Relaxed surfaces of NbFe4Si2 (P42/mnm)

Miller indices refer to the conventional cell with roughly a = 6.8 Å, c = 3.8 Å. A slab's termination, or an adsorbate's site, needn't be the most stable one. Unless it was free, the lattice is the bulk crystal's, which may come from another functional.

A (110) slab (24 Fe, 6 Nb and 12 Si atoms, net moment 56 μB), relaxed in r2SCAN with the first 14 atoms held:
42
Lattice="3.8268 0 0 0 9.6482 0 0 0 28.0337" pbc="T T F"
Fe 0 2.626 12.214
Fe 0 7.022 12.214
Si 0 4.824 13.031
Fe 1.913 1.219 13.194
Fe 1.913 8.43 13.194
Fe 1.913 3.605 13.621
Fe 1.913 6.043 13.621
Si 0 0 13.784
Fe 0 2.198 14.601
Fe 0 7.45 14.601
Nb 1.913 0 15.82
Si 1.913 2.789 15.82
Nb 0 4.824 15.82
Si 1.913 6.86 15.82
Fe 0 2.366 7.46
Fe 0 7.283 7.46
Si 0 0 8.175
Si 0 4.824 8.358
Fe 1.913 3.581 8.599
Fe 1.913 6.067 8.599
Fe 1.913 1.214 8.743
Fe 1.913 8.435 8.743
Fe 0 2.701 9.778
Fe 0 6.947 9.778
Nb 0 0 10.971
Si 1.913 2.038 10.977
Nb 1.913 4.824 11.048
Si 1.913 7.61 10.977
Fe 0 2.247 17.106
Fe 0 7.401 17.106
Si 0 0 17.758
Fe 1.913 3.593 18.018
Fe 1.913 6.056 18.018
Fe 1.913 1.224 18.468
Si 0 4.824 18.478
Fe 1.913 8.424 18.468
Fe 0 2.741 19.654
Fe 0 6.907 19.654
Nb 0 0 20.345
Nb 1.913 4.824 20.309
Si 1.913 1.971 20.761
Si 1.913 7.677 20.761

A (110) slab (48 Fe, 12 Nb and 24 Si atoms, net moment 115.3 μB), relaxed in r2SCAN with the first 32 atoms held:
84
Lattice="7.6537 0 0 3.8268 9.6482 0 0 0 29.2524" pbc="T T F"
Fe 3.827 2.626 12.214
Fe 7.654 2.626 12.214
Fe 3.827 7.022 12.214
Fe 7.654 7.022 12.214
Si 3.827 4.824 13.031
Si 7.654 4.824 13.031
Fe 1.913 1.219 13.194
Fe 5.74 1.219 13.194
Fe 5.74 8.43 13.194
Fe 9.567 8.43 13.194
Fe 1.913 3.605 13.621
Fe 5.74 3.605 13.621
Fe 5.74 6.043 13.621
Fe 9.567 6.043 13.621
Si 0 0 13.784
Si 3.827 0 13.784
Fe 3.827 2.198 14.601
Fe 7.654 2.198 14.601
Fe 3.827 7.45 14.601
Fe 7.654 7.45 14.601
Nb 1.913 0 15.82
Nb 5.74 0 15.82
Si 1.913 2.789 15.82
Si 5.74 2.789 15.82
Nb 3.827 4.824 15.82
Nb 7.654 4.824 15.82
Si 5.74 6.86 15.82
Si 9.567 6.86 15.82
Fe 3.827 2.198 17.038
Fe 7.654 2.198 17.038
Fe 3.827 7.45 17.038
Fe 7.654 7.45 17.038
Fe 7.654 2.623 7.354
Fe 3.827 7.429 7.459
Si 7.654 0.432 8.225
Si 7.654 9.045 8.319
Fe 1.916 3.59 8.568
Fe 5.738 3.59 8.568
Si 3.827 4.877 8.614
Fe 5.752 6.19 8.563
Fe 9.556 6.19 8.563
Fe 2.237 1.202 8.665
Fe 5.417 1.202 8.665
Si 7.654 4.842 8.84
Fe 5.466 8.534 8.877
Fe 9.841 8.534 8.877
Fe 7.654 2.598 9.722
Fe 7.654 7.1 9.69
Fe 3.827 2.751 9.76
Fe 3.827 6.887 9.855
Si 1.923 2.024 10.943
Si 5.731 2.024 10.943
Nb 3.827 0.021 11.032
Nb 5.74 4.829 11.01
Nb 9.568 4.829 11.01
Si 5.751 7.603 11.002
Si 9.556 7.603 11.002
Nb 3.827 9.625 11.021
Si 3.827 0.009 17.795
Si 3.827 9.624 17.792
Fe 5.751 6.123 17.972
Fe 9.556 6.123 17.972
Fe 1.84 3.648 18.052
Fe 5.814 3.648 18.052
Si 3.827 4.958 18.417
Fe 1.901 1.284 18.507
Fe 5.752 1.284 18.507
Fe 5.762 8.465 18.561
Fe 9.545 8.465 18.561
Si 7.654 5.066 18.671
Fe 3.827 2.823 19.436
Fe 3.827 7.172 19.494
Fe 7.654 2.927 19.655
Fe 7.654 7.229 19.715
Nb 3.827 0.173 20.386
Nb 7.654 0.267 20.359
Nb 2.119 5.102 20.403
Nb 5.534 5.102 20.403
Si 1.936 2.274 20.789
Si 5.718 2.274 20.789
Si 5.701 7.877 20.939
Si 9.606 7.877 20.939
Fe 3.827 3.545 21.711
Fe 3.827 6.586 21.812

A (211) slab (40 Fe, 10 Nb and 20 Si atoms, net moment 96.4 μB), relaxed in r2SCAN:
70
Lattice="7.8223 0 0 -3.7443 9.5448 0 0 0 25.9872" pbc="T T F"
Fe 5.126 0.461 7.372
Si 3.65 2.335 7.5
Fe 2.397 7.584 7.637
Si -0.257 1.693 7.827
Si 0.097 8.058 7.887
Fe 1.56 3.134 7.982
Fe 0.99 5.837 8.34
Fe -0.685 3.995 8.416
Fe -1.455 6.347 8.374
Nb 1.902 0.279 8.453
Nb 3.877 4.853 8.613
Si 4.413 7.47 8.8
Fe 5.532 2.15 8.916
Fe 3.153 9.4 9.014
Fe 4.468 0.076 9.732
Fe 3.075 2.408 9.815
Si 1.75 4.326 9.998
Fe -0.738 7.776 10.252
Si 5.736 3.911 10.374
Fe -0.258 5.341 10.423
Nb 0.128 2.188 10.588
Nb 2.295 6.984 10.627
Fe 5.218 6.217 10.678
Fe -3.214 8.679 10.839
Si 2.437 0.47 10.987
Si 6.265 0.131 11.285
Fe 4.856 2.014 11.441
Fe 3.684 4.407 11.356
Fe 1.275 4.697 12.23
Fe 2.494 2.461 12.255
Si 0.049 6.685 12.272
Si 4.01 6.322 12.689
Fe -1.973 7.746 12.694
Fe 1.026 0.614 12.86
Nb -1.705 4.564 12.994
Nb 0.334 9.337 12.994
Fe 3.386 8.514 13.128
Fe 6.385 1.382 13.293
Si 0.402 2.806 13.298
Si 4.363 2.444 13.716
Fe 1.918 6.668 13.732
Fe 3.137 4.432 13.758
Fe -0.444 7.115 14.546
Fe 0.728 4.722 14.631
Si -1.853 8.998 14.703
Si 1.975 8.658 15
Fe 7.626 0.45 15.148
Fe -0.806 2.912 15.309
Nb 2.116 2.145 15.36
Nb 4.284 6.941 15.399
Fe 4.669 3.788 15.564
Si -1.324 5.218 15.613
Fe 5.15 1.353 15.736
Si 2.662 4.803 15.989
Fe 1.337 6.721 16.172
Fe -0.056 9.052 16.256
Fe -2.485 9.274 16.974
Fe -1.121 6.979 17.071
Si -0.001 1.659 17.187
Nb 0.534 4.275 17.375
Nb 2.51 8.85 17.535
Fe 5.867 2.782 17.614
Fe 3.422 3.292 17.647
Fe 5.096 5.134 17.571
Fe 2.852 5.995 18.005
Si 4.315 1.07 18.1
Si 4.669 7.436 18.16
Fe 2.014 1.545 18.35
Si 0.762 6.794 18.487
Fe -0.714 8.668 18.615

A (221) slab (48 Fe, 12 Nb and 24 Si atoms, net moment 114.5 μB), relaxed in r2SCAN with the first 30 atoms held:
84
Lattice="9.6482 0 0 4.8241 9.0472 0 0 0 26.7048" pbc="T T F"
Si 4.824 2.152 11.153
Nb 9.648 6.475 11.471
Si 9.648 1.751 11.79
Fe 8.43 3.684 12.31
Fe 10.867 3.684 12.31
Fe 2.198 1.315 12.481
Fe 7.45 1.315 12.481
Fe 7.022 5.825 12.502
Fe 12.274 5.825 12.502
Nb 4.824 8.094 12.491
Si 7.613 8.094 12.491
Si 11.684 8.094 12.491
Fe 3.605 3.456 12.672
Fe 6.043 3.456 12.672
Si 4.824 5.389 13.193
Nb 4.824 0.665 13.512
Si 9.648 4.988 13.83
Fe 8.43 6.921 14.351
Fe 10.867 6.921 14.351
Fe 2.198 0.015 14.543
Fe 7.45 0.015 14.543
Si 2.789 2.284 14.532
Si 6.86 2.284 14.532
Nb 9.648 2.284 14.532
Fe 7.45 4.552 14.521
Fe 11.846 4.552 14.521
Fe 3.605 6.693 14.713
Fe 6.043 6.693 14.713
Si 4.824 8.627 15.234
Nb 4.824 3.903 15.552
Si 4.824 4.407 7.699
Nb 9.648 0.061 7.846
Si 1.921 1.852 8.177
Si 7.728 1.852 8.177
Fe 3.567 6.373 8.278
Fe 6.081 6.373 8.278
Fe 2.662 4.019 8.372
Fe 6.986 4.019 8.372
Fe 7.366 8.62 8.353
Fe 11.93 8.62 8.353
Si 9.648 8.322 8.535
Nb 4.824 1.957 8.584
Fe 8.446 6.276 8.696
Fe 10.851 6.276 8.696
Nb 9.648 3.313 9.541
Si 4.824 7.586 9.895
Fe 1.248 0.548 10.232
Fe 8.401 0.548 10.232
Fe 2.654 2.612 10.383
Fe 6.994 2.612 10.383
Si 7.631 4.892 10.448
Si 11.666 4.892 10.448
Nb 4.824 4.872 10.454
Fe 6.997 7.145 10.464
Fe 12.299 7.145 10.464
Fe 3.631 0.13 10.553
Fe 6.018 0.13 10.553
Si 9.648 8.31 15.783
Fe 3.62 1.206 16.483
Fe 6.029 1.206 16.483
Nb 9.648 5.568 16.549
Fe 7.507 7.772 16.547
Fe 11.79 7.772 16.547
Fe 2.101 3.278 16.563
Fe 7.548 3.278 16.563
Si 6.891 5.513 16.559
Si 12.406 5.513 16.559
Fe 1.23 0.86 16.73
Fe 8.418 0.86 16.73
Nb 4.824 6.986 17.419
Si 9.648 2.694 17.483
Si 4.824 2.238 18.387
Fe 3.667 4.316 18.355
Fe 5.981 4.316 18.355
Nb 9.648 8.571 18.369
Fe 2.454 1.959 18.529
Fe 7.195 1.959 18.529
Fe 8.363 4.284 18.64
Fe 10.933 4.284 18.64
Fe 7.469 6.514 18.633
Fe 11.828 6.514 18.633
Si 6.808 8.688 18.61
Si 12.488 8.688 18.61
Si 9.648 6.171 19.312

A (210) slab (32 Fe, 8 Nb and 16 Si atoms, net moment 78.5 μB), relaxed in r2SCAN with the first 23 atoms held:
56
Lattice="3.8268 0 0 0 15.2552 0 0 0 26.8098" pbc="T T F"
Si 1.913 10.273 11.323
Fe 1.913 3.512 11.386
Si 0 2.169 11.561
Fe 0 15.081 11.641
Nb 0 12.204 11.967
Fe 0 9.328 12.292
Si 0 6.984 12.372
Fe 1.913 5.641 12.547
Si 1.913 14.135 12.61
Fe 0 3.996 13.031
Fe 1.913 7.953 13.318
Nb 1.913 1.526 13.492
Fe 1.913 10.353 13.666
Fe 0 14.31 13.953
Si 1.913 4.171 14.374
Fe 1.913 12.665 14.437
Si 0 11.322 14.612
Fe 0 8.979 14.692
Nb 0 6.102 15.018
Fe 0 3.225 15.343
Si 0 0.882 15.423
Fe 1.913 14.794 15.598
Si 1.913 8.033 15.661
Fe 1.913 7.082 7.721
Fe 0 11.196 7.867
Nb 1.913 14.168 7.934
Si 1.913 1.483 8.077
Fe 1.913 9.652 8.314
Si 0 8.257 8.43
Fe 0 5.933 8.596
Fe 0 0.305 9.092
Nb 0 3.057 9.128
Si 1.913 4.972 9.398
Si 0 13.107 9.391
Fe 1.913 11.762 9.457
Fe 0 10.077 9.955
Fe 1.913 14.042 10.339
Nb 1.913 7.653 10.439
Fe 1.913 1.2 10.514
Fe 0 5.195 10.875
Fe 0 13.154 16.127
Fe 1.913 1.914 16.273
Nb 1.913 10.711 16.54
Fe 1.913 4.217 16.872
Fe 0 8.276 17.027
Fe 1.913 6.655 17.585
Si 0 5.389 17.669
Si 1.913 13.485 17.659
Nb 0 0.191 17.844
Fe 0 3.045 17.998
Fe 0 12.473 18.408
Si 0 10.15 18.542
Si 1.913 1.857 18.6
Fe 1.913 8.795 18.632
Fe 0 7.347 19.203
Fe 1.913 11.325 19.274

A (201) slab (40 Fe, 10 Nb and 20 Si atoms, net moment 98 μB), relaxed in r2SCAN:
70
Lattice="6.8223 0 0 0 10.253 0 0 0 27.2994" pbc="T T F"
Fe 4.282 2.392 7.084
Si 4.917 4.622 7.664
Fe 1.75 1.64 7.998
Fe 2.655 3.953 8.084
Si 5.969 1.111 8.245
Si 2.046 9.085 8.254
Nb 3.486 6.941 8.473
Fe 3.739 0.387 8.607
Fe 6.191 6.264 8.69
Fe 5.629 9.027 9.035
Nb 0.037 3.354 9.303
Si 1.482 5.536 9.341
Fe 4.198 2.647 9.387
Fe 0.726 0.171 9.684
Fe 0.911 7.784 9.849
Fe 4.544 4.969 9.979
Si 2.367 1.597 10.466
Si 5.006 7.173 10.537
Fe 5.396 0.922 10.814
Fe 2.507 3.954 10.822
Nb 3.282 9.253 10.775
Fe 2.728 6.485 11.1
Si 5.317 3.287 11.471
Fe 6.183 8.94 11.463
Nb 0.055 5.701 11.773
Fe 0.757 2.694 11.938
Fe 1.167 0.199 12.105
Si 1.402 8.088 12.199
Fe 4.199 5.138 12.447
Fe 4.432 7.624 12.743
Si 4.682 9.917 12.907
Nb 3.327 2.01 12.959
Si 2.037 4.434 13.087
Fe 6.109 1.383 13.377
Fe 5.886 3.916 13.648
Fe 2.475 6.67 13.652
Fe 2.697 9.202 13.922
Si 5.449 6.151 14.212
Nb 6.739 8.575 14.341
Si 1.271 0.668 14.393
Fe 1.021 2.961 14.557
Fe 0.788 5.447 14.853
Si 4.813 2.497 15.1
Fe 4.578 0.133 15.195
Fe 4.168 7.892 15.361
Nb 3.467 4.884 15.527
Fe 2.772 1.645 15.836
Si 1.906 7.298 15.828
Fe 6.139 4.101 16.199
Nb 6.693 1.332 16.525
Fe 5.918 6.631 16.478
Fe 1.985 9.663 16.485
Si 1.594 3.412 16.762
Si 5.778 8.988 16.833
Fe 1.133 5.616 17.321
Fe 4.322 2.802 17.451
Fe 4.137 0.162 17.615
Fe 0.787 7.939 17.913
Si 4.893 5.049 17.958
Nb 3.448 7.231 17.997
Fe 2.218 1.558 18.264
Fe 2.779 4.321 18.61
Fe 0.328 10.198 18.692
Nb 0.075 3.645 18.826
Si 5.458 1.501 19.046
Si 2.558 9.475 19.054
Fe 6.066 6.632 19.216
Fe 5.161 8.945 19.302
Si 1.505 5.964 19.635
Fe 0.871 8.193 20.215

A (310) slab (40 Fe, 10 Nb and 20 Si atoms, net moment 102.3 μB), relaxed in r2SCAN:
70
Lattice="3.8268 0 0 0 21.5741 0 0 0 25.2303" pbc="T T F"
Si 1.913 0.31 7.439
Fe 1.913 6.138 7.715
Fe 1.913 17.012 7.703
Si 0 18.245 7.743
Fe 0 20.623 7.798
Fe 0 15.466 8.024
Fe 0 4.848 8.364
Nb 0 1.816 8.517
Fe 0 10.463 8.537
Si 0 7.132 8.627
Fe 1.913 19.383 8.658
Nb 1.913 13.224 8.785
Si 1.913 3.745 8.894
Fe 1.913 8.561 8.861
Si 1.913 15.686 9.515
Fe 1.913 0.044 9.759
Fe 1.913 10.746 10.041
Si 0 12.15 10.248
Fe 0 8.791 10.269
Fe 0 14.533 10.329
Fe 0 20.279 10.332
Nb 0 17.397 10.352
Fe 0 3.862 10.547
Nb 1.913 6.243 10.515
Fe 1.913 2.293 10.78
Si 0 0.969 10.949
Si 1.913 19.218 11.116
Fe 1.913 12.846 11.332
Si 1.913 8.922 11.593
Fe 1.913 15.253 11.81
Fe 1.913 4.052 12.432
Si 0 5.423 12.366
Fe 0 19.086 12.538
Nb 1.913 0 12.615
Fe 0 7.834 12.586
Nb 0 10.787 12.615
Fe 0 13.74 12.645
Fe 0 2.488 12.692
Fe 1.913 17.522 12.798
Si 0 16.151 12.864
Fe 1.913 6.321 13.421
Si 1.913 12.652 13.637
Fe 1.913 8.728 13.898
Si 1.913 2.356 14.114
Si 0 20.605 14.282
Fe 1.913 19.282 14.45
Nb 1.913 15.331 14.715
Fe 0 17.712 14.683
Fe 0 1.295 14.898
Nb 0 4.177 14.878
Fe 0 7.041 14.901
Si 0 9.424 14.982
Fe 0 12.783 14.961
Fe 1.913 10.829 15.189
Fe 1.913 21.53 15.471
Si 1.913 5.888 15.715
Si 1.913 17.829 16.336
Nb 1.913 8.35 16.445
Fe 1.913 13.014 16.369
Fe 1.913 2.191 16.572
Si 0 14.442 16.603
Fe 0 11.111 16.694
Nb 0 19.758 16.713
Fe 0 16.726 16.866
Fe 0 6.109 17.207
Fe 0 0.951 17.432
Si 0 3.329 17.488
Fe 1.913 4.562 17.528
Fe 1.913 15.436 17.515
Si 1.913 21.264 17.792

A (301) slab (48 Fe, 12 Nb and 24 Si atoms, net moment 116.9 μB), relaxed in r2SCAN:
84
Lattice="6.8223 0 0 0 13.3547 0 0 0 26.2659" pbc="T T F"
Fe 0.73 3.889 7.574
Fe 2.681 10.566 7.574
Fe 0.535 1.128 7.931
Fe 2.876 7.805 7.931
Si 2.581 5.449 7.96
Si 0.83 12.126 7.96
Si 4.931 0.849 8.469
Fe 5.411 5.142 8.477
Si 5.303 7.526 8.469
Fe 4.823 11.82 8.477
Nb 3.366 3.083 8.625
Nb 0.045 9.76 8.625
Fe 2.672 0.197 8.981
Fe 0.74 6.874 8.981
Fe 6.095 2.778 9.112
Fe 4.138 9.455 9.112
Fe 1.048 4.559 9.764
Fe 2.363 11.236 9.764
Si 1.373 2.134 9.938
Si 2.038 8.811 9.938
Nb 3.357 6.49 10.337
Nb 0.054 13.167 10.337
Fe 4.444 1.729 10.637
Si 4.8 4.047 10.576
Fe 5.789 8.407 10.637
Si 5.434 10.724 10.576
Fe 6.087 5.997 10.84
Fe 4.146 12.674 10.84
Fe 2.633 3.552 11.395
Fe 0.779 10.229 11.395
Fe 2.436 1.055 11.721
Fe 0.975 7.732 11.721
Si 1.344 5.458 11.906
Si 2.067 12.135 11.906
Nb 6.798 3.027 12.134
Nb 3.436 9.704 12.134
Si 5.368 0.661 12.484
Si 4.865 7.338 12.484
Fe 4.45 5.074 12.573
Fe 5.783 11.751 12.573
Fe 4.142 2.59 13.016
Fe 6.092 9.268 13.016
Fe 0.731 0.211 13.25
Fe 2.681 6.888 13.25
Fe 2.372 4.405 13.693
Fe 1.039 11.082 13.693
Si 1.957 2.14 13.782
Si 1.454 8.818 13.782
Nb 0.025 6.452 14.132
Nb 3.386 13.129 14.132
Si 5.478 4.02 14.36
Si 4.755 10.698 14.36
Fe 5.847 1.746 14.545
Fe 4.387 8.424 14.545
Fe 4.19 5.927 14.871
Fe 6.044 12.604 14.871
Fe 0.735 3.481 15.426
Fe 2.676 10.159 15.426
Fe 1.033 1.072 15.629
Fe 2.378 7.749 15.629
Si 2.022 5.431 15.69
Si 1.389 12.109 15.69
Nb 3.465 2.988 15.929
Nb 6.768 9.666 15.929
Si 4.784 0.667 16.328
Si 5.449 7.345 16.328
Fe 5.774 4.919 16.502
Fe 4.46 11.597 16.502
Fe 2.684 0.023 17.154
Fe 0.727 6.701 17.154
Fe 6.083 2.604 17.285
Fe 4.151 9.282 17.285
Nb 3.457 6.396 17.641
Nb 6.777 13.073 17.641
Si 1.52 1.952 17.797
Fe 1.412 4.336 17.788
Si 1.891 8.63 17.797
Fe 2 11.013 17.788
Fe 3.946 1.674 18.335
Si 4.241 4.03 18.305
Fe 6.287 8.351 18.335
Si 5.992 10.707 18.305
Fe 6.092 5.59 18.692
Fe 4.141 12.267 18.692

A (210) slab (64 Fe, 16 Nb and 32 Si atoms, net moment 156 μB), relaxed in r2SCAN:
112
Lattice="3.8268 0 0 0 30.5104 0 0 0 26.9842" pbc="T T F"
Fe 1.913 22.419 7.602
Fe 0 26.483 7.749
Fe 1.913 6.708 7.814
Fe 0 10.703 7.812
Nb 1.913 28.484 7.829
Si 1.913 16.423 8.132
Fe 1.913 25.007 8.247
Si 0 23.602 8.336
Si 1.913 0.776 8.425
Fe 0 21.221 8.398
Si 0 7.872 8.512
Fe 1.913 9.257 8.532
Fe 0 5.562 8.681
Fe 0 15.22 8.654
Si 0 12.864 9.021
Nb 0 18.077 8.967
Si 1.913 20.097 9.05
Fe 0 30.336 9.166
Fe 1.913 11.551 9.307
Nb 0 2.578 9.382
Si 1.913 4.531 9.354
Si 0 28.082 9.614
Fe 1.913 14.075 9.701
Fe 1.913 26.89 9.732
Fe 0 9.746 9.949
Fe 0 25.356 9.993
Nb 1.913 22.848 10.274
Fe 1.913 29.296 10.366
Fe 1.913 16.416 10.46
Nb 1.913 7.265 10.571
Fe 0 20.384 10.615
Fe 1.913 1.154 10.838
Fe 0 4.966 10.994
Fe 1.913 18.794 11.115
Si 1.913 10.078 11.24
Fe 0 15.106 11.217
Fe 1.913 3.528 11.526
Si 0 17.461 11.477
Si 1.913 25.396 11.482
Nb 0 12.072 11.676
Fe 0 30.391 11.742
Si 0 2.254 11.941
Si 1.913 14.118 12.125
Si 0 22.137 12.159
Nb 0 27.353 12.192
Fe 0 9.18 12.309
Fe 0 24.443 12.291
Fe 1.913 20.855 12.426
Si 0 6.797 12.54
Si 1.913 29.412 12.713
Fe 1.913 5.52 12.914
Fe 0 19.301 12.89
Fe 1.913 23.195 13.157
Nb 1.913 16.747 13.273
Fe 0 4.075 13.409
Fe 1.913 7.93 13.389
Fe 1.913 10.377 13.595
Fe 0 14.231 13.575
Nb 1.913 1.56 13.712
Fe 1.913 25.621 13.827
Fe 1.913 12.787 14.07
Fe 0 29.516 14.094
Si 1.913 19.404 14.271
Si 0 11.509 14.444
Fe 1.913 27.962 14.558
Fe 0 9.126 14.675
Fe 0 24.374 14.693
Nb 0 21.464 14.792
Si 0 26.68 14.825
Si 1.913 4.189 14.859
Si 0 16.052 15.044
Fe 0 18.426 15.242
Nb 0 6.235 15.308
Si 0 0.846 15.508
Fe 1.913 14.778 15.458
Si 1.913 23.421 15.502
Si 1.913 8.228 15.744
Fe 0 3.2 15.767
Fe 1.913 30.023 15.87
Fe 0 13.34 15.99
Fe 1.913 17.152 16.147
Nb 1.913 11.041 16.413
Fe 0 28.432 16.369
Fe 1.913 1.89 16.524
Fe 1.913 19.521 16.618
Nb 1.913 25.968 16.711
Fe 0 8.561 17.035
Fe 0 23.46 16.991
Fe 1.913 4.231 17.283
Fe 1.913 21.927 17.252
Si 0 20.734 17.371
Si 1.913 13.776 17.63
Nb 0 15.728 17.602
Fe 1.913 6.755 17.677
Fe 0 18.48 17.818
Si 1.913 28.72 17.934
Nb 0 0.23 18.018
Si 0 5.443 17.963
Fe 0 3.086 18.33
Fe 0 12.744 18.303
Fe 1.913 9.05 18.452
Si 0 10.434 18.473
Si 1.913 17.531 18.56
Si 0 25.215 18.648
Fe 0 27.596 18.587
Fe 1.913 23.81 18.737
Si 1.913 1.883 18.852
Fe 0 7.603 19.172
Fe 1.913 11.599 19.17
Nb 1.913 20.333 19.156
Fe 0 22.334 19.235
Fe 1.913 26.397 19.383
